Relaxed structures: Bi(0001) on Mo2C(111) (ζ-Fe2N structure)

The metal film is strained to fit the substrate, and the learned potential PET-MAD placed it. DFT then relaxed the substrate's upper half and the film's two nearest planes, with the rest of the film rigid.

The strained film alone (48 Bi atoms), relaxed in r2SCAN+rVV10:
48
Lattice="-3.1715 6.9775 0 -17.8877 -6.9775 0 0 0 30.9706" pbc="T T F"
Bi -16.937 -6.299 14.995
Bi -5.736 4.862 15.212
Bi -16.041 -2.787 15.549
Bi -7.818 0.607 15.498
Bi -15.485 1.537 15.459
Bi -11.96 -1.069 15.565
Bi -11.431 3.33 15.555
Bi -3.012 5.107 16.406
Bi -18.712 -4.361 16.561
Bi -3.312 0.561 16.665
Bi -14.928 -5.19 17.002
Bi -6.003 2.431 17.079
Bi -10.867 -3.403 17.178
Bi -6.728 -1.647 17.162
Bi -14.526 -0.745 17.219
Bi -10.374 0.986 17.165
Bi -17.828 -4.982 19.591
Bi -13.356 -3.238 19.591
Bi -8.884 -1.493 19.591
Bi -17.178 -0.621 19.591
Bi -4.412 0.251 19.591
Bi -12.706 1.123 19.591
Bi -8.234 2.868 19.591
Bi -3.762 4.612 19.591
Bi -16.121 -2.947 21.204
Bi -11.649 -1.203 21.204
Bi -19.942 -0.331 21.204
Bi -7.177 0.542 21.204
Bi -15.47 1.414 21.204
Bi -2.705 2.286 21.204
Bi -10.999 3.158 21.204
Bi -6.527 4.903 21.204
Bi -15.064 -5.273 23.602
Bi -10.592 -3.529 23.602
Bi -18.885 -2.656 23.602
Bi -6.12 -1.784 23.602
Bi -14.413 -0.912 23.602
Bi -1.648 -0.04 23.602
Bi -9.941 0.832 23.602
Bi -5.469 2.577 23.602
Bi -17.828 -4.982 25.215
Bi -13.356 -3.238 25.215
Bi -8.884 -1.493 25.215
Bi -17.178 -0.621 25.215
Bi -4.412 0.251 25.215
Bi -12.706 1.123 25.215
Bi -8.234 2.868 25.215
Bi -3.762 4.612 25.215

The substrate's slab alone (36 C and 72 Mo atoms), relaxed in r2SCAN+rVV10:
108
Lattice="-3.1715 6.9775 0 -17.8877 -6.9775 0 0 0 30.9706" pbc="T T F"
Mo -18.311 0.836 5.5
Mo -11.291 0.836 5.5
Mo -4.271 0.836 5.5
C -13.7 -4.876 6.064
C -15.313 -1.649 6.086
C -8.293 -1.649 6.086
Mo -15.506 0.463 6.064
Mo -8.486 0.463 6.064
Mo -1.466 0.463 6.064
C -9.851 2.102 6.064
C -2.832 2.102 6.064
C -4.445 5.329 6.086
Mo -20.301 -1.49 6.278
Mo -13.281 -1.49 6.278
Mo -6.262 -1.49 6.278
Mo -17.339 -1.716 6.609
Mo -10.319 -1.716 6.609
Mo -6.471 5.262 6.609
C -17.28 -3.76 6.891
C -10.26 -3.76 6.891
Mo -15.2 -3.595 6.91
C -6.412 3.217 6.891
Mo -11.352 3.382 6.91
Mo -4.332 3.382 6.91
C -18.816 -0.235 7.039
C -11.796 -0.235 7.039
C -4.777 -0.235 7.039
Mo -12.305 -3.834 7.264
Mo -8.456 3.144 7.264
Mo -1.437 3.144 7.264
Mo -17.16 -5.774 7.472
Mo -13.312 1.204 7.472
Mo -6.292 1.203 7.472
Mo -17.332 0.91 8.03
Mo -10.313 0.91 8.03
Mo -3.293 0.91 8.03
Mo -15.2 -0.946 8.271
Mo -8.18 -0.946 8.271
Mo -4.332 6.031 8.271
Mo -19.321 -1.238 8.809
Mo -12.301 -1.238 8.809
Mo -5.282 -1.238 8.809
Mo -17.11 -3.169 9.06
Mo -10.09 -3.168 9.06
Mo -6.242 3.809 9.06
C -17.602 -6.785 9.286
C -19.188 -3.296 9.286
C -12.168 -3.296 9.286
C -13.754 0.193 9.286
C -6.734 0.193 9.286
C -8.32 3.682 9.286
Mo -14.247 -3.429 9.51
Mo -10.399 3.549 9.51
Mo -3.379 3.549 9.51
Mo -15.153 1.665 9.884
Mo -8.133 1.665 9.884
Mo -1.113 1.665 9.884
C -14.076 -5.448 10.081
C -15.7 -2.022 10.083
C -8.681 -2.022 10.083
C -10.228 1.53 10.081
C -3.208 1.53 10.081
C -4.832 4.955 10.083
Mo -16.168 -5.611 10.324
Mo -12.32 1.367 10.324
Mo -5.3 1.367 10.324
Mo -17.114 -0.534 10.541
Mo -10.094 -0.534 10.541
Mo -3.075 -0.534 10.541
Mo -14.238 -0.85 11.069
Mo -7.218 -0.85 11.069
Mo -3.37 6.127 11.069
Mo -19.12 -2.684 11.32
Mo -12.101 -2.684 11.32
Mo -8.253 4.294 11.32
Mo -16.123 -2.996 11.906
Mo -9.104 -2.996 11.906
Mo -5.255 3.981 11.906
Mo -13.953 -4.928 12.105
Mo -10.105 2.05 12.105
Mo -3.085 2.05 12.105
C -17.637 -1.543 12.305
C -10.617 -1.543 12.305
C -6.769 5.434 12.305
Mo -18.081 -5.166 12.449
Mo -14.233 1.811 12.449
Mo -7.213 1.811 12.449
C -15.996 -5.005 12.482
C -12.147 1.973 12.482
C -5.128 1.973 12.482
Mo -19.115 -0.072 12.75
Mo -12.095 -0.072 12.75
Mo -5.076 -0.072 12.75
Mo -16.154 -0.295 13.078
Mo -9.134 -0.295 13.078
Mo -2.114 -0.295 13.078
C -12.552 -3.868 13.29
Mo -13.931 -2.246 13.287
Mo -6.911 -2.246 13.287
C -14.123 -0.139 13.262
C -7.104 -0.139 13.262
C -8.704 3.109 13.29
C -1.684 3.109 13.29
Mo -3.063 4.732 13.287
C -3.255 6.838 13.262
Mo -18.13 -2.608 13.854
Mo -11.11 -2.608 13.854
Mo -7.262 4.369 13.854

The strained film alone (48 Bi atoms), relaxed in r2SCAN+rVV10:
48
Lattice="-3.1715 6.9775 0 -17.8877 -6.9775 0 0 0 30.9706" pbc="T T F"
Bi -16.794 -6.05 15.428
Bi -12.322 -4.306 15.428
Bi -7.85 -2.561 15.428
Bi -16.143 -1.689 15.428
Bi -3.378 -0.817 15.428
Bi -11.671 0.055 15.428
Bi -7.2 1.8 15.428
Bi -2.728 3.544 15.428
Bi -15.051 -4.058 17
Bi -10.579 -2.313 17
Bi -18.872 -1.441 17
Bi -6.107 -0.569 17
Bi -14.4 0.303 17
Bi -1.635 1.175 17
Bi -9.929 2.048 17
Bi -5.457 3.792 17
Bi -17.545 -3.861 19.454
Bi -13.073 -2.116 19.454
Bi -8.601 -0.372 19.454
Bi -16.895 0.5 19.454
Bi -4.129 1.373 19.454
Bi -12.423 2.245 19.454
Bi -7.951 3.989 19.454
Bi -3.479 5.734 19.454
Bi -16.488 -6.186 21.066
Bi -12.016 -4.442 21.066
Bi -7.544 -2.698 21.066
Bi -15.838 -1.825 21.066
Bi -3.072 -0.953 21.066
Bi -11.366 -0.081 21.066
Bi -6.894 1.663 21.066
Bi -2.422 3.408 21.066
Bi -14.781 -4.151 23.465
Bi -10.309 -2.407 23.465
Bi -18.602 -1.535 23.465
Bi -5.837 -0.663 23.465
Bi -14.13 0.21 23.465
Bi -1.365 1.082 23.465
Bi -9.659 1.954 23.465
Bi -5.187 3.698 23.465
Bi -17.545 -3.861 25.078
Bi -13.073 -2.116 25.078
Bi -8.601 -0.372 25.078
Bi -16.895 0.5 25.078
Bi -4.129 1.373 25.078
Bi -12.423 2.245 25.078
Bi -7.951 3.989 25.078
Bi -3.479 5.734 25.078
